Relaxed structures from a DFT study of COOH adsorbed on Mo(111)

They can include metastable forms and reference structures, such as a clean host or a free molecule. Learned potentials proposed many of the starting structures, and made any amorphous part.

A slab (CHMo84O2), relaxed in rev-vdW-DF2 with the first 42 atoms held:
88
Lattice="11.7814 0 0 -5.8907 10.203 0 0 0 27.5" pbc="T T F"
Mo 9.257 0.486 6
Mo 1.683 1.943 6
Mo 5.891 3.401 6
Mo -1.683 4.859 6
Mo 2.525 6.316 6
Mo 6.732 7.774 6
Mo -0.841 9.231 6
Mo 6.732 0.972 6.909
Mo -0.841 2.429 6.909
Mo 3.366 3.887 6.909
Mo 7.574 5.344 6.909
Mo 0 6.802 6.909
Mo 4.208 8.26 6.909
Mo -3.366 9.717 6.909
Mo 0 0 7.818
Mo 4.208 1.458 7.818
Mo 8.415 2.915 7.818
Mo 0.842 4.373 7.818
Mo 5.049 5.83 7.818
Mo -2.525 7.288 7.818
Mo 1.683 8.745 7.818
Mo 9.257 0.486 8.727
Mo 1.683 1.943 8.727
Mo 5.891 3.401 8.727
Mo -1.683 4.859 8.727
Mo 2.525 6.316 8.727
Mo 6.732 7.774 8.727
Mo -0.841 9.231 8.727
Mo 6.732 0.972 9.636
Mo -0.841 2.429 9.636
Mo 3.366 3.887 9.636
Mo 7.574 5.344 9.636
Mo 0 6.802 9.636
Mo 4.208 8.26 9.636
Mo -3.366 9.717 9.636
Mo 0 0 10.545
Mo 4.208 1.458 10.545
Mo 8.415 2.915 10.545
Mo 0.842 4.373 10.545
Mo 5.049 5.83 10.545
Mo -2.525 7.288 10.545
Mo 1.683 8.745 10.545
Mo 9.257 0.489 11.468
Mo 1.683 1.94 11.468
Mo 5.888 3.403 11.467
Mo -1.682 4.858 11.468
Mo 2.524 6.317 11.465
Mo 6.729 7.773 11.467
Mo -0.839 9.231 11.468
Mo 7.561 5.341 12.324
Mo 6.738 0.973 12.401
Mo -0.847 2.424 12.396
Mo 3.367 3.881 12.401
Mo -0.006 6.803 12.396
Mo 4.209 8.253 12.399
Mo -3.364 9.702 12.404
Mo 0.003 0.002 13.296
Mo 4.204 1.448 13.296
Mo 8.402 2.94 13.291
Mo 0.841 4.371 13.292
Mo 5.05 5.828 13.3
Mo -2.54 7.264 13.281
Mo 1.679 8.746 13.291
Mo -1.69 4.862 14.238
Mo 9.244 0.499 14.285
Mo 1.679 1.944 14.289
Mo 5.89 3.392 14.272
Mo 2.534 6.31 14.28
Mo 6.746 7.763 14.272
Mo -0.863 9.211 14.283
Mo 6.746 0.982 15.028
Mo -0.864 2.438 15.027
Mo 3.371 3.88 15.027
Mo -0.02 6.801 15.021
Mo 4.214 8.256 15.021
Mo -3.353 9.684 15.037
Mo 7.534 5.356 15.059
Mo 11.768 0 15.737
Mo 4.201 1.442 15.741
Mo 0.846 4.371 15.736
Mo 1.676 8.743 15.736
Mo 8.458 2.864 15.817
Mo 4.994 5.835 15.773
Mo -2.476 7.303 15.861
C 8.202 5.424 17.071
O 8.362 4.172 17.728
O -3.089 6.413 17.71
H 9.022 4.257 18.454

A slab (CHMo84O2), relaxed in rev-vdW-DF2 with the first 42 atoms held:
88
Lattice="11.7814 0 0 -5.8907 10.203 0 0 0 27.5" pbc="T T F"
Mo 9.257 0.486 6
Mo 1.683 1.943 6
Mo 5.891 3.401 6
Mo -1.683 4.859 6
Mo 2.525 6.316 6
Mo 6.732 7.774 6
Mo -0.841 9.231 6
Mo 6.732 0.972 6.909
Mo -0.841 2.429 6.909
Mo 3.366 3.887 6.909
Mo 7.574 5.344 6.909
Mo 0 6.802 6.909
Mo 4.208 8.26 6.909
Mo -3.366 9.717 6.909
Mo 0 0 7.818
Mo 4.208 1.458 7.818
Mo 8.415 2.915 7.818
Mo 0.842 4.373 7.818
Mo 5.049 5.83 7.818
Mo -2.525 7.288 7.818
Mo 1.683 8.745 7.818
Mo 9.257 0.486 8.727
Mo 1.683 1.943 8.727
Mo 5.891 3.401 8.727
Mo -1.683 4.859 8.727
Mo 2.525 6.316 8.727
Mo 6.732 7.774 8.727
Mo -0.841 9.231 8.727
Mo 6.732 0.972 9.636
Mo -0.841 2.429 9.636
Mo 3.366 3.887 9.636
Mo 7.574 5.344 9.636
Mo 0 6.802 9.636
Mo 4.208 8.26 9.636
Mo -3.366 9.717 9.636
Mo 0 0 10.545
Mo 4.208 1.458 10.545
Mo 8.415 2.915 10.545
Mo 0.842 4.373 10.545
Mo 5.049 5.83 10.545
Mo -2.525 7.288 10.545
Mo 1.683 8.745 10.545
Mo 9.255 0.484 11.469
Mo 1.678 1.945 11.467
Mo 5.891 3.406 11.465
Mo -1.681 4.857 11.465
Mo 2.525 6.317 11.468
Mo 6.735 7.773 11.467
Mo -0.842 9.233 11.467
Mo 3.361 3.889 12.321
Mo 6.722 0.966 12.402
Mo -0.842 2.424 12.399
Mo 7.573 5.34 12.398
Mo 0 6.791 12.402
Mo 4.206 8.25 12.403
Mo -3.36 9.719 12.403
Mo 4.193 1.482 13.274
Mo 8.409 2.904 13.292
Mo 0.848 4.368 13.303
Mo 5.038 5.819 13.301
Mo -2.528 7.29 13.29
Mo 1.677 8.746 13.295
Mo 5.89 10.193 13.295
Mo 9.255 0.479 14.291
Mo 1.694 1.935 14.264
Mo 5.874 3.382 14.26
Mo -1.68 4.85 14.287
Mo 2.52 6.306 14.297
Mo 6.717 7.759 14.286
Mo -0.855 9.246 14.284
Mo 6.692 0.973 15.033
Mo -0.84 2.417 15.021
Mo 7.569 5.329 15.016
Mo -0.008 6.795 15.03
Mo 4.202 8.25 15.036
Mo -3.349 9.734 15.029
Mo 3.35 3.904 15.055
Mo 8.413 2.915 15.739
Mo -2.534 7.281 15.737
Mo 1.671 8.739 15.738
Mo 5.883 10.192 15.742
Mo 0.772 4.361 15.772
Mo 5.091 5.858 15.768
Mo 4.205 1.441 15.852
C 3.438 3.655 17.2
O 3.823 2.525 17.645
H 2.848 5.381 17.722
O 3.138 4.555 18.177

A slab (CHMo84O2), relaxed in rev-vdW-DF2 with the first 42 atoms held:
88
Lattice="11.7814 0 0 -5.8907 10.203 0 0 0 27.5" pbc="T T F"
Mo 9.257 0.486 6
Mo 1.683 1.943 6
Mo 5.891 3.401 6
Mo -1.683 4.859 6
Mo 2.525 6.316 6
Mo 6.732 7.774 6
Mo -0.841 9.231 6
Mo 6.732 0.972 6.909
Mo -0.841 2.429 6.909
Mo 3.366 3.887 6.909
Mo 7.574 5.344 6.909
Mo 0 6.802 6.909
Mo 4.208 8.26 6.909
Mo -3.366 9.717 6.909
Mo 0 0 7.818
Mo 4.208 1.458 7.818
Mo 8.415 2.915 7.818
Mo 0.842 4.373 7.818
Mo 5.049 5.83 7.818
Mo -2.525 7.288 7.818
Mo 1.683 8.745 7.818
Mo 9.257 0.486 8.727
Mo 1.683 1.943 8.727
Mo 5.891 3.401 8.727
Mo -1.683 4.859 8.727
Mo 2.525 6.316 8.727
Mo 6.732 7.774 8.727
Mo -0.841 9.231 8.727
Mo 6.732 0.972 9.636
Mo -0.841 2.429 9.636
Mo 3.366 3.887 9.636
Mo 7.574 5.344 9.636
Mo 0 6.802 9.636
Mo 4.208 8.26 9.636
Mo -3.366 9.717 9.636
Mo 0 0 10.545
Mo 4.208 1.458 10.545
Mo 8.415 2.915 10.545
Mo 0.842 4.373 10.545
Mo 5.049 5.83 10.545
Mo -2.525 7.288 10.545
Mo 1.683 8.745 10.545
Mo 9.26 0.487 11.46
Mo 1.681 1.944 11.468
Mo 5.891 3.404 11.467
Mo -1.678 4.861 11.469
Mo 2.524 6.314 11.467
Mo 6.727 7.773 11.469
Mo -0.846 9.227 11.463
Mo 6.725 0.966 12.321
Mo -0.847 2.431 12.4
Mo 3.36 3.875 12.404
Mo 7.574 5.337 12.408
Mo 0.008 6.797 12.402
Mo 4.196 8.252 12.403
Mo -3.372 9.714 12.396
Mo 4.22 1.446 13.289
Mo 8.41 2.912 13.294
Mo 0.841 4.373 13.305
Mo 5.037 5.837 13.306
Mo -2.535 7.275 13.3
Mo 1.67 8.755 13.294
Mo -5.89 10.2 13.301
Mo 9.256 0.471 14.212
Mo 5.866 3.415 14.224
Mo -0.853 9.213 14.216
Mo 1.704 1.942 14.288
Mo -1.7 4.849 14.288
Mo 2.515 6.325 14.282
Mo 6.716 7.771 14.284
Mo 6.753 0.988 14.962
Mo -0.869 2.424 15.026
Mo 3.373 3.852 15.04
Mo 7.564 5.307 15.039
Mo 0.01 6.829 15.047
Mo 4.156 8.27 15.043
Mo -3.35 9.72 15.032
Mo 11.77 0.001 15.741
Mo 0.834 4.377 15.746
Mo 5.026 5.833 15.748
Mo -2.549 7.272 15.742
Mo 4.199 1.396 15.812
Mo 8.417 2.859 15.81
Mo 1.633 8.771 15.876
C 6.787 0.246 17.076
O 7.289 1.467 17.085
O 5.449 0.337 17.627
H -0.814 9.629 17.559

A slab (CHMo84O2), relaxed in rev-vdW-DF2 with the first 42 atoms held:
88
Lattice="11.7814 0 0 -5.8907 10.203 0 0 0 27.5" pbc="T T F"
Mo 9.257 0.486 6
Mo 1.683 1.943 6
Mo 5.891 3.401 6
Mo -1.683 4.859 6
Mo 2.525 6.316 6
Mo 6.732 7.774 6
Mo -0.841 9.231 6
Mo 6.732 0.972 6.909
Mo -0.841 2.429 6.909
Mo 3.366 3.887 6.909
Mo 7.574 5.344 6.909
Mo 0 6.802 6.909
Mo 4.208 8.26 6.909
Mo -3.366 9.717 6.909
Mo 0 0 7.818
Mo 4.208 1.458 7.818
Mo 8.415 2.915 7.818
Mo 0.842 4.373 7.818
Mo 5.049 5.83 7.818
Mo -2.525 7.288 7.818
Mo 1.683 8.745 7.818
Mo 9.257 0.486 8.727
Mo 1.683 1.943 8.727
Mo 5.891 3.401 8.727
Mo -1.683 4.859 8.727
Mo 2.525 6.316 8.727
Mo 6.732 7.774 8.727
Mo -0.841 9.231 8.727
Mo 6.732 0.972 9.636
Mo -0.841 2.429 9.636
Mo 3.366 3.887 9.636
Mo 7.574 5.344 9.636
Mo 0 6.802 9.636
Mo 4.208 8.26 9.636
Mo -3.366 9.717 9.636
Mo 0 0 10.545
Mo 4.208 1.458 10.545
Mo 8.415 2.915 10.545
Mo 0.842 4.373 10.545
Mo 5.049 5.83 10.545
Mo -2.525 7.288 10.545
Mo 1.683 8.745 10.545
Mo 9.257 0.483 11.465
Mo 1.683 1.945 11.47
Mo 5.89 3.402 11.461
Mo -1.685 4.861 11.465
Mo 2.525 6.316 11.469
Mo 6.735 7.775 11.464
Mo -0.842 9.233 11.465
Mo 6.728 0.965 12.391
Mo -0.844 2.425 12.398
Mo 3.357 3.887 12.377
Mo 7.567 5.346 12.392
Mo -0.001 6.796 12.396
Mo 4.209 8.248 12.406
Mo -3.361 9.719 12.406
Mo 4.196 1.472 13.294
Mo 8.413 2.911 13.29
Mo 0.848 4.368 13.3
Mo 5.041 5.822 13.295
Mo -2.53 7.29 13.291
Mo 1.684 8.748 13.294
Mo 5.889 10.194 13.296
Mo 5.888 3.402 14.215
Mo 9.255 0.479 14.279
Mo 1.678 1.933 14.269
Mo -1.691 4.859 14.285
Mo 2.531 6.312 14.266
Mo 6.724 7.777 14.272
Mo -0.852 9.236 14.281
Mo 6.705 0.982 15.016
Mo -0.845 2.42 15.022
Mo 7.549 5.339 15.021
Mo 0.004 6.806 15.015
Mo 4.206 8.242 15.034
Mo -3.351 9.732 15.034
Mo 3.347 3.891 15.067
Mo 8.407 2.912 15.735
Mo -2.539 7.287 15.738
Mo 1.667 8.743 15.742
Mo 5.876 10.191 15.744
Mo 4.252 1.489 15.797
Mo 0.753 4.387 15.753
Mo 5.07 5.772 15.832
O 3.965 3.088 17.217
C 4.236 4.37 17.288
O 3.839 4.931 18.454
H 3.422 4.233 19.013

A slab (CHMo84O2), relaxed in rev-vdW-DF2 with the first 42 atoms held:
88
Lattice="11.7814 0 0 -5.8907 10.203 0 0 0 27.5" pbc="T T F"
Mo 9.257 0.486 6
Mo 1.683 1.943 6
Mo 5.891 3.401 6
Mo -1.683 4.859 6
Mo 2.525 6.316 6
Mo 6.732 7.774 6
Mo -0.841 9.231 6
Mo 6.732 0.972 6.909
Mo -0.841 2.429 6.909
Mo 3.366 3.887 6.909
Mo 7.574 5.344 6.909
Mo 0 6.802 6.909
Mo 4.208 8.26 6.909
Mo -3.366 9.717 6.909
Mo 0 0 7.818
Mo 4.208 1.458 7.818
Mo 8.415 2.915 7.818
Mo 0.842 4.373 7.818
Mo 5.049 5.83 7.818
Mo -2.525 7.288 7.818
Mo 1.683 8.745 7.818
Mo 9.257 0.486 8.727
Mo 1.683 1.943 8.727
Mo 5.891 3.401 8.727
Mo -1.683 4.859 8.727
Mo 2.525 6.316 8.727
Mo 6.732 7.774 8.727
Mo -0.841 9.231 8.727
Mo 6.732 0.972 9.636
Mo -0.841 2.429 9.636
Mo 3.366 3.887 9.636
Mo 7.574 5.344 9.636
Mo 0 6.802 9.636
Mo 4.208 8.26 9.636
Mo -3.366 9.717 9.636
Mo 0 0 10.545
Mo 4.208 1.458 10.545
Mo 8.415 2.915 10.545
Mo 0.842 4.373 10.545
Mo 5.049 5.83 10.545
Mo -2.525 7.288 10.545
Mo 1.683 8.745 10.545
Mo 9.259 0.485 11.464
Mo 1.682 1.945 11.464
Mo 5.894 3.403 11.463
Mo -1.68 4.861 11.467
Mo 2.526 6.316 11.466
Mo 6.731 7.775 11.466
Mo -0.844 9.231 11.463
Mo 6.736 0.964 12.386
Mo -0.843 2.427 12.397
Mo 3.364 3.885 12.396
Mo 7.577 5.345 12.406
Mo 0.007 6.792 12.374
Mo 4.201 8.256 12.403
Mo -3.37 9.706 12.393
Mo -0.001 0.001 13.287
Mo 4.204 1.462 13.29
Mo 8.405 2.913 13.293
Mo 0.837 4.385 13.3
Mo 5.047 5.829 13.295
Mo -2.511 7.28 13.3
Mo 1.667 8.732 13.289
Mo -0.842 9.227 14.215
Mo 9.253 0.474 14.283
Mo 1.674 1.948 14.277
Mo 5.886 3.398 14.279
Mo -1.69 4.862 14.272
Mo 2.505 6.344 14.292
Mo 6.725 7.767 14.28
Mo 6.722 0.959 15.024
Mo -0.855 2.433 15.017
Mo 3.363 3.893 15.018
Mo 7.583 5.357 15.032
Mo 4.214 8.261 15.024
Mo -3.36 9.7 15.012
Mo -0.007 6.767 15.075
Mo 4.193 1.47 15.736
Mo 8.408 2.896 15.742
Mo 5.049 5.815 15.744
Mo 5.889 10.196 15.738
Mo 0.861 4.296 15.759
Mo -2.544 7.311 15.796
Mo 1.646 8.778 15.824
O -0.728 7.269 17.11
C 0.015 8.352 17.189
O -0.452 9.186 18.14
H 0.101 9.998 18.102
